Relaxed structures: Fm-3m SrF2(111) on P-3m1 La2O2Se(0001)

7 cells of SrF2(111) on 7 of La2O2Se(0001), with [3-2-1] along [5-4-10]; the film is strained by −0.2% and −0.2% in the plane and +0.3% along its normal. The learned potential PET-MAD placed the film on the substrate, for up to three pairs of terminations. DFT then relaxed up to 6 Å on each side of the interface, with the rest of the substrate held and the rest of the film rigid, and the same atoms of each slab alone.

The interface (84 F, 42 La, 42 O, 21 Se and 42 Sr atoms), relaxed in r2SCAN+rVV10:
231
Lattice="-2.037 10.5846 0 -8.148 -7.0564 0 0 0 53.76" pbc="T T F"
O -8.15 -4.706 6.949
O -6.113 -1.178 6.949
O -2.039 -1.178 6.949
O -8.15 2.351 6.949
O -4.076 2.351 6.949
O -6.113 5.879 6.949
O -2.039 5.879 6.949
La -8.151 -2.352 7.493
La -4.077 -2.352 7.493
La -6.114 1.176 7.493
La -2.04 1.176 7.493
La -8.151 4.704 7.493
La -4.077 4.704 7.493
La -2.04 8.232 7.493
Se -6.112 -3.525 9.573
Se -8.149 0.003 9.573
Se -4.075 0.003 9.573
Se -0.001 0.003 9.573
Se -6.112 3.531 9.573
Se -2.038 3.531 9.573
Se -4.075 7.059 9.573
La -8.148 -4.704 11.647
La -6.111 -1.176 11.647
La -2.037 -1.176 11.647
La -8.148 2.352 11.647
La -4.074 2.352 11.647
La -6.111 5.88 11.647
La -2.037 5.88 11.647
O -8.148 -2.352 12.277
O -4.074 -2.352 12.277
O -6.111 1.176 12.277
O -2.037 1.176 12.277
O -8.148 4.704 12.277
O -4.074 4.704 12.277
O -2.037 8.232 12.277
O -8.148 -4.704 14.047
O -6.111 -1.176 14.047
O -2.037 -1.176 14.047
O -8.148 2.352 14.047
O -4.074 2.352 14.047
O -6.111 5.88 14.047
O -2.037 5.88 14.047
La -8.148 -2.352 14.677
La -4.074 -2.352 14.677
La -6.111 1.176 14.677
La -2.037 1.176 14.677
La -8.148 4.704 14.677
La -4.074 4.704 14.677
La -2.037 8.232 14.677
Se -6.111 -3.528 16.738
Se -8.148 0 16.738
Se -4.074 0 16.738
Se 0 0 16.738
Se -6.111 3.528 16.738
Se -2.037 3.528 16.738
Se -4.074 7.056 16.738
La -8.148 -4.704 18.799
La -6.111 -1.176 18.799
La -2.037 -1.176 18.799
La -8.148 2.352 18.799
La -4.074 2.352 18.799
La -6.111 5.88 18.799
La -2.037 5.88 18.799
O -8.148 -2.352 19.43
O -4.074 -2.352 19.43
O -6.111 1.176 19.43
O -2.037 1.176 19.43
O -8.148 4.704 19.43
O -4.074 4.704 19.43
O -2.037 8.232 19.43
O -8.148 -4.704 21.2
O -6.111 -1.176 21.2
O -2.037 -1.176 21.2
O -8.148 2.352 21.2
O -4.074 2.352 21.2
O -6.111 5.88 21.2
O -2.037 5.88 21.2
La -4.078 -2.363 21.828
La -8.156 -2.347 21.83
La -6.101 1.171 21.819
La -2.04 1.18 21.849
La -8.149 4.694 21.822
La -4.084 4.713 21.83
La -2.025 8.242 21.836
Se -6.134 -3.568 23.798
Se -6.122 3.501 23.801
Se -4.092 -0.092 23.93
Se -8.068 0.031 23.855
Se -4.034 7.049 23.919
Se -8.077 -6.985 23.974
Se -2.208 3.597 24.009
La -6.181 5.825 25.924
La -1.813 6.207 25.926
La -8.382 -4.542 25.984
La -6.051 -1.579 26.049
La -1.942 -1.145 25.978
La -7.884 2.32 26.039
La -4.335 2.059 26.051
O -8.263 -2.231 26.489
O -6.295 0.67 26.633
O -1.821 8.463 26.599
O -3.729 -2.497 26.665
O -2.248 1.143 26.686
O -6.251 -4.593 26.831
O -5.77 3.722 26.86
F -3.557 5.718 27.596
F -8.207 3.452 28.226
F -5.678 -2.287 28.525
F -1.748 -1.066 28.5
F -0.972 2.961 28.47
F -8.701 -0.13 28.593
F -4.68 1.562 28.573
Sr -6.831 -4.373 29.246
Sr -3.289 -2.77 29.174
Sr -6.371 -0.189 29.344
Sr -2.434 1.158 29.265
Sr -9.701 1.959 29.295
Sr -5.853 3.56 29.268
Sr -1.868 5.099 29.39
F -6.532 5.812 29.925
F -8.27 -6.29 30.102
F -4.014 -0.65 30.139
F -3.461 3.428 30.1
F -3.043 7.195 30.116
F -7.762 -2.239 30.226
F -7.298 1.849 30.209
F -6.87 -4.428 31.775
F -6.349 -0.338 31.819
F -2.536 1.166 31.778
F -9.612 2.093 31.796
F -5.788 3.669 31.802
F -1.972 5.163 31.834
F -5.25 7.698 31.757
Sr -4.021 -0.697 32.62
Sr -0.225 0.799 32.611
Sr -3.452 3.318 32.624
Sr -6.63 5.845 32.624
Sr -2.902 7.339 32.626
Sr -7.787 -2.226 32.652
Sr -7.253 1.815 32.662
F -5.483 -2.559 33.463
F -1.7 -1.047 33.463
F -8.684 -0.039 33.463
F -4.901 1.473 33.463
F -1.118 2.986 33.463
F -8.102 3.994 33.463
F -4.319 5.506 33.463
F -7.811 -2.223 35.135
F -4.028 -0.711 35.135
F -0.245 0.801 35.135
F -7.229 1.809 35.135
F -3.446 3.321 35.135
F -6.647 5.842 35.135
F -2.864 7.354 35.135
Sr -5.483 -2.559 35.971
Sr -1.7 -1.047 35.971
Sr -8.684 -0.039 35.971
Sr -4.901 1.473 35.971
Sr -1.118 2.986 35.971
Sr -8.102 3.994 35.971
Sr -4.319 5.506 35.971
F -6.938 -4.407 36.807
F -6.356 -0.375 36.807
F -2.573 1.137 36.807
F -9.557 2.146 36.807
F -5.774 3.657 36.807
F -1.991 5.17 36.807
F -5.192 7.69 36.807
F -5.483 -2.559 38.478
F -1.7 -1.047 38.478
F -8.684 -0.039 38.478
F -4.901 1.473 38.478
F -1.118 2.986 38.478
F -8.102 3.994 38.478
F -4.319 5.506 38.478
Sr -6.938 -4.407 39.314
Sr -6.356 -0.375 39.314
Sr -2.573 1.137 39.314
Sr -9.557 2.146 39.314
Sr -5.774 3.657 39.314
Sr -1.991 5.17 39.314
Sr -5.192 7.69 39.314
F -7.811 -2.223 40.15
F -4.028 -0.711 40.15
F -0.245 0.801 40.15
F -7.229 1.809 40.15
F -3.446 3.321 40.15
F -6.647 5.842 40.15
F -2.864 7.354 40.15
F -6.938 -4.407 41.822
F -6.356 -0.375 41.822
F -2.573 1.137 41.822
F -9.557 2.146 41.822
F -5.774 3.657 41.822
F -1.991 5.17 41.822
F -5.192 7.69 41.822
Sr -7.813 -2.223 42.66
Sr -4.03 -0.711 42.66
Sr -0.247 0.801 42.66
Sr -7.231 1.809 42.66
Sr -3.448 3.321 42.66
Sr -6.649 5.842 42.66
Sr -2.866 7.354 42.66
F -5.483 -2.559 43.505
F -1.7 -1.047 43.505
F -8.684 -0.039 43.505
F -4.901 1.473 43.505
F -1.118 2.985 43.505
F -8.102 3.993 43.505
F -4.319 5.505 43.505
F -7.808 -2.225 45.14
F -4.025 -0.713 45.14
F -0.242 0.799 45.14
F -7.226 1.807 45.14
F -3.443 3.319 45.14
F -6.644 5.839 45.14
F -2.861 7.351 45.14
Sr -5.482 -2.562 45.983
Sr -1.699 -1.05 45.983
Sr -8.683 -0.042 45.983
Sr -4.9 1.47 45.983
Sr -1.117 2.982 45.983
Sr -8.101 3.99 45.983
Sr -4.318 5.502 45.983
F -6.936 -4.409 46.806
F -6.354 -0.377 46.806
F -2.571 1.135 46.806
F -9.555 2.143 46.806
F -5.772 3.655 46.806
F -1.989 5.167 46.806
F -5.19 7.687 46.806

The strained slab of Fm-3m SrF2(111) alone (84 F and 42 Sr atoms), relaxed in r2SCAN+rVV10:
126
Lattice="-2.037 10.5846 0 -8.148 -7.0564 0 0 0 32" pbc="T T F"
F -5.489 -2.556 6.839
F -1.706 -1.045 6.841
F -8.691 -0.036 6.838
F -4.906 1.477 6.84
F -1.124 2.989 6.84
F -8.108 3.998 6.838
F -4.325 5.507 6.835
Sr -6.945 -4.404 7.662
Sr -6.364 -0.371 7.662
Sr -2.582 1.14 7.662
Sr -9.565 2.149 7.662
Sr -5.781 3.662 7.661
Sr -1.999 5.172 7.663
Sr -5.2 7.691 7.662
F -7.82 -2.22 8.506
F -4.036 -0.708 8.506
F -0.253 0.803 8.507
F -7.238 1.811 8.506
F -3.454 3.323 8.507
F -6.654 5.842 8.507
F -2.871 7.356 8.507
F -6.946 -4.404 10.14
F -6.365 -0.371 10.14
F -2.581 1.14 10.14
F -9.566 2.148 10.14
F -5.783 3.66 10.141
F -1.999 5.172 10.141
F -5.2 7.693 10.141
Sr -7.821 -2.22 10.986
Sr -4.039 -0.708 10.985
Sr -0.256 0.805 10.986
Sr -7.24 1.813 10.985
Sr -3.457 3.324 10.986
Sr -6.658 5.844 10.986
Sr -2.875 7.357 10.986
F -5.494 -2.556 11.823
F -1.711 -1.044 11.823
F -8.694 -0.036 11.823
F -4.912 1.476 11.823
F -1.129 2.988 11.823
F -8.113 3.996 11.823
F -4.33 5.508 11.823
F -7.821 -2.22 13.495
F -4.038 -0.708 13.495
F -0.256 0.804 13.495
F -7.239 1.812 13.495
F -3.457 3.324 13.495
F -6.657 5.844 13.495
F -2.874 7.356 13.495
Sr -5.494 -2.556 14.331
Sr -1.711 -1.044 14.331
Sr -8.694 -0.036 14.331
Sr -4.912 1.476 14.331
Sr -1.129 2.988 14.331
Sr -8.113 3.996 14.331
Sr -4.33 5.508 14.331
F -6.949 -4.404 15.167
F -6.367 -0.372 15.167
F -2.583 1.14 15.167
F -9.567 2.148 15.167
F -5.785 3.66 15.167
F -2.002 5.172 15.167
F -5.203 7.693 15.167
F -5.494 -2.556 16.838
F -1.711 -1.044 16.838
F -8.694 -0.036 16.838
F -4.912 1.476 16.838
F -1.129 2.988 16.838
F -8.113 3.996 16.838
F -4.33 5.508 16.838
Sr -6.949 -4.404 17.674
Sr -6.367 -0.372 17.674
Sr -2.583 1.14 17.674
Sr -9.567 2.148 17.674
Sr -5.785 3.66 17.674
Sr -2.002 5.172 17.674
Sr -5.203 7.693 17.674
F -7.821 -2.22 18.51
F -4.038 -0.708 18.51
F -0.256 0.804 18.51
F -7.239 1.812 18.51
F -3.457 3.324 18.51
F -6.657 5.844 18.51
F -2.874 7.356 18.51
F -6.949 -4.404 20.182
F -6.367 -0.372 20.182
F -2.583 1.14 20.182
F -9.567 2.148 20.182
F -5.785 3.66 20.182
F -2.002 5.172 20.182
F -5.203 7.693 20.182
Sr -7.823 -2.22 21.02
Sr -4.04 -0.708 21.02
Sr -0.257 0.804 21.02
Sr -7.241 1.812 21.02
Sr -3.458 3.324 21.02
Sr -6.659 5.844 21.02
Sr -2.876 7.356 21.02
F -5.494 -2.556 21.864
F -1.711 -1.044 21.864
F -8.695 -0.036 21.864
F -4.912 1.476 21.864
F -1.129 2.988 21.864
F -8.113 3.996 21.864
F -4.33 5.508 21.864
F -7.818 -2.222 23.5
F -4.035 -0.71 23.5
F -0.252 0.802 23.5
F -7.236 1.81 23.5
F -3.453 3.322 23.5
F -6.654 5.842 23.5
F -2.871 7.354 23.5
Sr -5.492 -2.559 24.343
Sr -1.709 -1.047 24.343
Sr -8.694 -0.039 24.343
Sr -4.91 1.473 24.343
Sr -1.127 2.985 24.343
Sr -8.111 3.993 24.343
Sr -4.328 5.505 24.343
F -6.946 -4.407 25.165
F -6.364 -0.374 25.165
F -2.581 1.138 25.165
F -9.565 2.146 25.165
F -5.782 3.658 25.165
F -1.999 5.17 25.165
F -5.2 7.69 25.165
